Relaxed structures: P-3m1 Li2CeP2(0001) on P21/m V2O5(001)

3 cells of Li2CeP2(0001) on 2 of V2O5(001), with [01-10] along [010]; the film is strained by +0.6% and −1.0% in the plane and +0.2% along its normal. The learned potential PET-MAD placed the film on the substrate, for up to three pairs of terminations. DFT then relaxed up to 6 Å on each side of the interface, with the rest of the substrate held and the rest of the film rigid, and the same atoms of each slab alone.

The interface (12 Ce, 24 Li, 60 O, 24 P and 24 V atoms), relaxed in r2SCAN+rVV10:
144
Lattice="-7.0981 0 0 -3.549 -6.2482 0 0 0 60.48" pbc="T T F"
O -7.982 -4.368 6.603
O -4.433 -4.368 6.603
O -4.438 -0.365 7.984
O -0.889 -0.365 7.984
V -7.984 -4.764 8.107
V -4.435 -4.764 8.107
O -9.762 -4.739 8.719
O -6.213 -4.739 8.719
O -7.988 -2.866 8.849
O -4.439 -2.866 8.849
V -4.439 -1.341 9.404
V -0.89 -1.341 9.404
O -6.213 -1.039 9.866
O -2.664 -1.039 9.866
O -7.989 -5.428 10.347
O -4.439 -5.428 10.347
V -9.764 -5.114 10.793
V -6.215 -5.114 10.793
O -6.213 -3.585 11.322
O -2.664 -3.585 11.322
O -7.988 -1.719 11.493
O -4.439 -1.719 11.493
V -6.214 -1.681 12.098
V -2.665 -1.681 12.098
O -9.76 -6.097 12.224
O -6.211 -6.097 12.224
O -7.985 -4.295 13.595
O -4.436 -4.295 13.595
O -6.211 -2.102 13.605
O -2.662 -2.102 13.605
O -4.436 -0.3 14.976
O -0.887 -0.3 14.976
V -7.985 -4.694 15.12
V -4.436 -4.694 15.12
O -9.76 -4.689 15.72
O -6.211 -4.689 15.72
O -7.985 -2.823 15.874
O -4.436 -2.823 15.874
V -4.436 -1.274 16.405
V -0.887 -1.274 16.405
O -6.211 -0.961 16.876
O -2.662 -0.961 16.876
O -7.985 -5.398 17.32
O -4.436 -5.398 17.32
V -9.76 -5.086 17.791
V -6.211 -5.086 17.791
O -6.211 -3.537 18.322
O -2.662 -3.537 18.322
O -7.985 -1.671 18.476
O -4.436 -1.671 18.476
V -6.211 -1.665 19.076
V -2.662 -1.665 19.076
O -9.76 -6.059 19.22
O -6.211 -6.059 19.22
O -7.985 -4.258 20.591
O -4.436 -4.258 20.591
O -6.211 -2.064 20.601
O -2.662 -2.064 20.601
O -4.429 -0.247 21.991
O -0.907 -0.247 21.989
V -7.988 -4.614 22.108
V -4.44 -4.615 22.108
O -2.667 -4.657 22.716
O -6.216 -4.64 22.722
O -8.003 -2.769 22.859
O -4.431 -2.769 22.86
V -4.443 -1.221 23.385
V -0.895 -1.221 23.383
O -6.218 -0.933 23.878
O -2.669 -0.92 23.913
O -4.447 -5.353 24.348
O -7.988 -5.352 24.355
V -9.767 -5.033 24.771
V -6.217 -5.037 24.77
O -6.217 -3.51 25.328
O -2.672 -3.502 25.352
O -7.997 -1.615 25.467
O -4.441 -1.606 25.469
V -6.216 -1.614 26.016
V -2.666 -1.62 26.013
O -9.771 -6.019 26.209
O -6.208 -6.01 26.275
O -6.213 -2.025 27.561
O -2.662 -1.983 27.595
Li -6.127 -6.152 28.298
Li -2.209 -3.207 29.003
Li -5.739 -1.246 29.172
P -8.097 -5.391 30.103
P -4.517 -3.26 30.283
P -0.997 -1.212 30.263
Ce -3.36 -5.369 31.664
Ce -6.927 -3.315 31.669
Ce -3.373 -1.18 31.706
P -2.195 -3.292 33.243
P -5.751 -1.213 33.241
P -5.739 -5.371 33.251
Li -8.117 -5.375 34.207
Li -4.568 -3.292 34.207
Li -1.019 -1.209 34.207
Li -5.743 -5.372 35.808
Li -2.194 -3.29 35.808
Li -5.743 -1.207 35.808
P -8.11 -5.373 36.787
P -4.56 -3.29 36.787
P -1.011 -1.208 36.787
Ce -3.381 -5.374 38.329
Ce -6.93 -3.292 38.329
Ce -3.381 -1.209 38.329
P -5.751 -5.375 39.87
P -2.202 -3.292 39.87
P -5.751 -1.21 39.87
Li -8.117 -5.375 40.849
Li -4.568 -3.292 40.849
Li -1.019 -1.209 40.849
Li -5.743 -5.372 42.45
Li -2.194 -3.29 42.45
Li -5.743 -1.207 42.45
P -8.11 -5.373 43.429
P -4.56 -3.29 43.429
P -1.011 -1.208 43.429
Ce -3.381 -5.374 44.971
Ce -6.93 -3.292 44.971
Ce -3.381 -1.209 44.971
P -5.751 -5.375 46.512
P -2.202 -3.292 46.512
P -5.751 -1.21 46.512
Li -8.117 -5.375 47.491
Li -4.568 -3.292 47.491
Li -1.019 -1.209 47.491
Li -5.743 -5.372 49.092
Li -2.194 -3.29 49.092
Li -5.743 -1.207 49.092
P -8.111 -5.374 50.043
P -4.562 -3.292 50.043
P -1.013 -1.209 50.043
Ce -3.385 -5.375 51.574
Ce -6.934 -3.292 51.574
Ce -3.385 -1.21 51.574
P -5.748 -5.376 53.123
P -2.199 -3.293 53.123
P -5.748 -1.211 53.123
Li -8.121 -5.376 53.976
Li -4.572 -3.293 53.976
Li -1.023 -1.211 53.976

The strained slab of P-3m1 Li2CeP2(0001) alone (12 Ce, 24 Li and 24 P atoms), relaxed in r2SCAN+rVV10:
60
Lattice="-7.0981 0 0 -3.549 -6.2482 0 0 0 38.4" pbc="T T F"
Li -5.761 -5.368 6.874
Li -2.213 -3.286 6.873
Li -5.761 -1.203 6.873
P -8.131 -5.37 7.728
P -4.582 -3.287 7.727
P -1.033 -1.205 7.728
Ce -3.395 -5.371 9.276
Ce -6.945 -3.288 9.275
Ce -3.395 -1.205 9.277
P -5.77 -5.372 10.808
P -2.221 -3.289 10.808
P -5.77 -1.206 10.807
Li -8.14 -5.374 11.758
Li -4.591 -3.291 11.758
Li -1.042 -1.208 11.758
Li -5.765 -5.372 13.359
Li -2.216 -3.289 13.359
Li -5.765 -1.206 13.359
P -8.132 -5.372 14.338
P -4.583 -3.289 14.338
P -1.034 -1.207 14.338
Ce -3.404 -5.373 15.88
Ce -6.953 -3.291 15.88
Ce -3.404 -1.208 15.88
P -5.773 -5.374 17.421
P -2.224 -3.291 17.421
P -5.773 -1.209 17.421
Li -8.14 -5.374 18.4
Li -4.591 -3.291 18.4
Li -1.042 -1.208 18.4
Li -5.765 -5.372 20.001
Li -2.216 -3.289 20.001
Li -5.765 -1.206 20.001
P -8.132 -5.372 20.98
P -4.583 -3.289 20.98
P -1.034 -1.207 20.98
Ce -3.404 -5.373 22.522
Ce -6.953 -3.291 22.522
Ce -3.404 -1.208 22.522
P -5.773 -5.374 24.063
P -2.224 -3.291 24.063
P -5.773 -1.209 24.063
Li -8.14 -5.374 25.042
Li -4.591 -3.291 25.042
Li -1.042 -1.208 25.042
Li -5.765 -5.372 26.643
Li -2.216 -3.289 26.643
Li -5.765 -1.206 26.643
P -8.133 -5.373 27.594
P -4.584 -3.291 27.594
P -1.035 -1.208 27.594
Ce -3.407 -5.374 29.125
Ce -6.956 -3.292 29.125
Ce -3.407 -1.209 29.125
P -5.77 -5.375 30.674
P -2.221 -3.293 30.674
P -5.77 -1.21 30.674
Li -8.143 -5.375 31.527
Li -4.594 -3.293 31.527
Li -1.045 -1.21 31.527
